Relaxed surfaces of CdHg2F6 (Cmce)

Miller indices refer to the conventional cell with roughly a = 5.4 Å, b = 16.8 Å, c = 5.5 Å. A slab's termination, or an adsorbate's site, needn't be the most stable one. Unless it was free, the lattice is the bulk crystal's, which may come from another functional.

A (131) slab (8 Cd, 48 F and 16 Hg atoms), relaxed in r2SCAN with the first 28 atoms held:
72
Lattice="7.6131 0 0 -1.9988 10.2001 0 0 0 26.5861" pbc="T T F"
F -0.159 6.507 10.937
F 5.582 3.222 11.015
Hg 5.505 7.627 11.639
Hg 5.569 0.944 11.718
Cd -0.127 4.26 11.716
Cd 3.679 4.26 11.716
Hg 1.79 7.577 11.714
Hg 1.853 0.894 11.793
F 1.776 5.298 12.417
F -0.095 2.014 12.495
F 5.582 5.442 12.514
F 3.711 2.157 12.592
F 1.475 9.516 12.65
F -1.794 9.22 13.088
F 3.411 7.371 13.498
F 0.141 7.075 13.936
F -0.095 4.233 13.994
F 5.646 0.949 14.072
F 3.711 4.377 14.091
F 1.84 1.092 14.169
Hg 1.762 5.497 14.793
Cd -0.064 2.13 14.87
Cd 3.743 2.13 14.87
Hg 5.66 5.447 14.868
Hg -0.173 9.014 14.872
Hg 3.725 8.964 14.947
F 5.646 3.168 15.571
F 1.776 10.084 15.649
F 4.043 1.85 7.637
F -0.13 8.529 7.624
F 5.595 5.301 7.701
F 1.788 5.385 7.725
F 3.551 8.717 7.74
F 1.377 1.135 7.938
Hg 1.526 9.845 8.414
Hg 1.94 3.105 8.511
Hg 5.577 3.188 8.544
Cd 3.587 6.507 8.535
Cd -0.124 6.42 8.571
Hg 5.502 9.632 8.584
F 5.528 7.41 9.19
F 6.522 1.289 9.298
F -0.082 4.231 9.306
F 3.638 4.299 9.32
F 1.708 7.591 9.341
F 3.67 0.926 10.185
F -0.663 9.43 10.421
F 3.655 6.378 10.828
F 3.856 9.15 10.846
F 1.772 3.108 10.896
F 1.843 3.282 15.69
F 5.374 7.441 15.74
F 7.574 0.012 15.758
F 2.28 7.161 16.165
F -0.054 5.465 16.401
F -0.091 8.999 17.245
F -0.022 2.091 17.266
F 3.698 2.159 17.28
F 4.707 5.101 17.288
F 3.702 9.181 17.396
Hg 5.651 3.203 18.042
Hg 3.728 6.959 18.002
Cd 1.741 10.171 18.016
Hg 1.675 3.285 18.075
Cd -1.97 10.084 18.051
Hg 0.091 6.746 18.172
F 2.238 5.256 18.648
F 5.679 7.874 18.846
F 1.828 1.005 18.861
F 5.634 1.089 18.885
F -0.427 4.541 18.949
F 1.747 8.062 18.962

A (151) slab (10 Cd, 60 F and 20 Hg atoms), relaxed in r2SCAN with the first 30 atoms held:
90
Lattice="7.6131 0 0 1.7441 12.7273 0 0 0 26.6222" pbc="T T F"
F 5.883 0.831 11.104
F 7.454 6.282 11.111
Hg 1.635 11.817 11.544
Hg 5.533 11.75 11.603
F 5.519 9.368 11.72
F 1.712 9.483 11.849
F 1.776 4.744 12.245
F 5.582 4.859 12.375
Hg 5.569 2.477 12.491
Hg 1.853 2.41 12.551
F 3.474 0.669 12.991
F 3.647 7.945 12.984
F 7.454 8.06 13.113
F 0.205 0.274 13.342
Cd 3.679 5.691 13.311
Cd 7.486 5.691 13.311
F 7.153 11.108 13.281
F 7.518 3.321 13.509
F 3.711 3.436 13.639
F 3.884 10.713 13.632
Hg 1.79 8.904 14.131
Hg 5.505 8.972 14.071
F 1.776 6.523 14.248
F 5.582 6.637 14.377
F 5.646 1.899 14.773
F 1.84 2.014 14.902
Hg 3.57 12.359 15.019
Hg 7.468 12.292 15.079
F 7.518 5.1 15.511
F 1.475 10.551 15.518
F 4.265 7.695 6.23
F 2.27 10.327 6.816
F 5.501 11.095 7.098
Hg 5.735 8.586 7.239
Hg 2.058 8.326 7.265
F 1.53 6.384 7.542
F 1.806 1.033 7.875
F 5.53 1.268 8.047
F 7.433 9.396 8.07
Cd 3.636 11.514 8.254
Cd 7.17 11.736 8.32
F 4.095 4.386 8.722
F 3.867 9.274 8.675
Hg 3.481 2.178 8.917
F 9.212 12.136 8.932
F 1.433 3.55 8.983
Hg 7.507 1.789 9.085
F 5.387 12.543 9.426
F 5.786 7.593 9.547
Hg 1.869 5.475 9.811
F 1.701 7.804 9.802
Hg 5.597 5.365 10.013
F 6.607 3.399 10.319
F 7.377 10.786 10.39
F 3.553 10.985 10.587
F 1.258 1.082 10.845
Cd 3.608 8.632 10.8
Cd 7.447 8.55 10.832
F 3.652 6.331 10.939
F 3.68 2.826 11.03
F 3.678 8.555 15.592
F 3.706 5.051 15.683
Cd 3.751 2.749 15.822
Cd 7.525 2.832 15.79
F 6.1 10.299 15.777
F 3.805 0.397 16.035
F 7.595 0.595 16.232
F 8.365 7.983 16.303
Hg 1.762 6.017 16.609
F 5.657 3.578 16.82
Hg 5.489 5.907 16.811
F 1.572 3.789 17.075
F 3.716 11.566 17.196
Hg 7.464 9.592 17.537
F 5.926 7.832 17.639
Hg 3.878 9.203 17.705
F 7.503 11.973 17.69
F 3.492 2.107 17.947
F 3.263 6.996 17.9
Cd 1.932 12.373 18.302
Cd 5.466 12.594 18.368
F 7.539 1.985 18.552
F 1.829 10.114 18.576
F 5.553 10.349 18.747
F 5.829 4.997 19.081
Hg 1.623 2.796 19.383
Hg 5.301 3.055 19.357
F 1.858 0.287 19.525
F 5.088 1.055 19.806
F 3.094 3.687 20.392

A (111) slab (6 Cd, 36 F and 12 Hg atoms), relaxed in r2SCAN with the first 18 atoms held:
54
Lattice="7.6131 0 0 1.8714 8.6643 0 0 0 24.969" pbc="T T F"
F 7.518 2.476 10.903
F 3.711 2.645 10.941
Hg 1.762 3.944 11.188
Hg 5.66 3.924 11.275
F 5.346 6.071 11.442
F 2.076 5.955 11.957
F 7.518 8.11 12.171
F 3.711 8.278 12.209
Cd 3.743 0.836 12.485
Cd 7.549 0.836 12.485
F 5.646 2.058 12.76
F 1.84 2.227 12.798
F 7.281 4.382 13.012
F 4.012 4.266 13.527
Hg 3.697 6.412 13.694
Hg 7.595 6.392 13.781
F 5.646 7.692 14.028
F 1.84 7.86 14.066
F 3.721 3.14 7.028
F 7.55 3.192 7.065
Hg 4.99 4.642 7.522
Hg 8.59 4.827 7.712
F 6.214 6.211 7.781
F 1.692 6.653 8.137
F 5.565 0.419 8.409
F 1.805 0.365 8.45
Cd 7.505 1.576 8.775
Cd 3.66 1.677 8.815
F 1.76 2.949 9.042
F 5.627 2.947 9.083
F 3.582 5.121 9.47
Hg 7.4 7.311 9.895
F 7.628 5.15 10.009
Hg 3.634 7.207 10.05
F 9.382 8.54 10.316
F 5.564 8.645 10.317
F 3.793 1.692 14.652
F 7.588 1.796 14.653
Hg 5.723 3.129 14.919
F 1.729 5.186 14.96
Hg 1.957 3.026 15.074
F 5.775 5.215 15.499
F 3.73 7.39 15.887
F 7.597 7.387 15.927
Cd 7.594 0.096 16.194
Cd 5.697 8.66 16.154
F 5.681 1.307 16.519
F 1.921 1.253 16.56
F 7.666 3.683 16.832
F 3.143 4.125 17.188
Hg 8.38 5.509 17.257
Hg 4.367 5.694 17.447
F 1.807 7.144 17.904
F 5.637 7.196 17.941

A (101) slab (12 Cd, 72 F and 24 Hg atoms), relaxed in r2SCAN with the first 50 atoms held:
108
Lattice="7.6131 0 0 0 16.9055 0 0 0 26.3264" pbc="T T F"
Hg 7.567 5.706 11.215
Hg 3.761 11.2 11.215
Cd 0 0 11.26
Cd 3.807 0 11.26
F 1.903 1.253 11.26
F 5.71 1.425 11.26
Hg 3.852 5.706 11.305
F 1.903 7.027 11.26
F 5.71 7.2 11.26
F 1.903 9.705 11.26
F 5.71 9.878 11.26
Hg 0.046 11.2 11.305
F 1.903 15.48 11.26
F 5.71 15.653 11.26
F 0.269 3.575 11.524
F 4.075 13.331 11.524
F 5.473 4.878 12.899
F 1.666 12.028 12.899
Hg 1.889 2.747 13.118
Hg 5.696 14.158 13.118
F 0.032 1.253 13.163
F 3.838 1.425 13.163
Hg 5.787 2.747 13.208
F 0.032 7.027 13.163
F 3.838 7.2 13.163
Cd 1.935 8.453 13.163
Cd 5.742 8.453 13.163
F 0.032 9.705 13.163
F 3.838 9.878 13.163
Hg 1.981 14.158 13.208
F 0.032 15.48 13.163
F 3.838 15.653 13.163
F 2.204 4.878 13.427
F 6.01 12.028 13.427
F 7.408 3.575 14.802
F 3.602 13.331 14.802
Hg 3.825 5.706 15.021
Hg 0.018 11.2 15.021
Cd 0.064 0 15.066
Cd 3.87 0 15.066
F 5.773 1.253 15.066
F 1.967 1.425 15.066
Hg 0.109 5.706 15.111
F 5.773 7.027 15.066
F 1.967 7.2 15.066
F 5.773 9.705 15.066
F 1.967 9.878 15.066
Hg 3.916 11.2 15.111
F 5.773 15.48 15.066
F 1.967 15.653 15.066
F 1.84 0.997 7.009
F 5.719 15.712 7.172
F 4.522 4.319 7.312
F 1.934 7.407 7.338
F 5.658 1.339 7.419
Hg 3.266 5.881 7.442
F 5.763 7.273 7.361
F 1.96 15.364 7.463
Cd 3.771 16.903 7.468
Cd 7.6 16.857 7.5
F 7.582 3.679 7.743
Hg 6.862 5.569 7.675
F 4.266 12.918 8.71
F 3.618 1.469 9.212
Hg 5.6 2.684 9.199
Hg 2.157 14.08 9.231
F 0.066 1.305 9.321
F 1.841 4.979 9.252
F 3.796 9.75 9.312
F 7.593 9.75 9.282
Hg 5.766 14.193 9.332
F 7.561 15.466 9.298
F 3.847 15.724 9.344
F 3.833 7.126 9.388
F 7.579 7.117 9.354
Cd 1.875 8.468 9.394
Cd 5.698 8.536 9.379
Hg 1.751 2.853 9.532
F 5.811 4.735 9.836
F 1.834 12.156 10
F 3.471 3.559 11.099
F 7.049 13.281 11.067
F 4.095 3.559 14.924
F 0.492 13.313 15.227
F 5.699 12.137 16.455
F 1.577 4.654 16.746
Hg 2.628 2.934 16.842
Hg 2.125 14.101 16.784
Cd 1.983 8.434 16.932
Cd 5.774 8.36 16.941
F 0.058 9.776 16.93
F 0.069 1.395 17.001
Hg 6.214 2.778 16.981
F 0.055 7.129 17.011
F 3.858 7.125 16.953
F 3.895 9.772 16.995
F 3.874 15.483 16.961
F 3.884 1.358 17.095
Hg 5.864 14.299 17.087
F 0.133 15.378 17.107
F 2.224 12.008 17.311
F 4.959 4.28 17.356
Hg 4.726 11.357 18.57
F 4.286 13.358 18.607
F 5.733 9.579 18.935
Hg 0.641 10.982 18.907
F 1.888 9.389 19.015
F 7.056 12.588 18.993
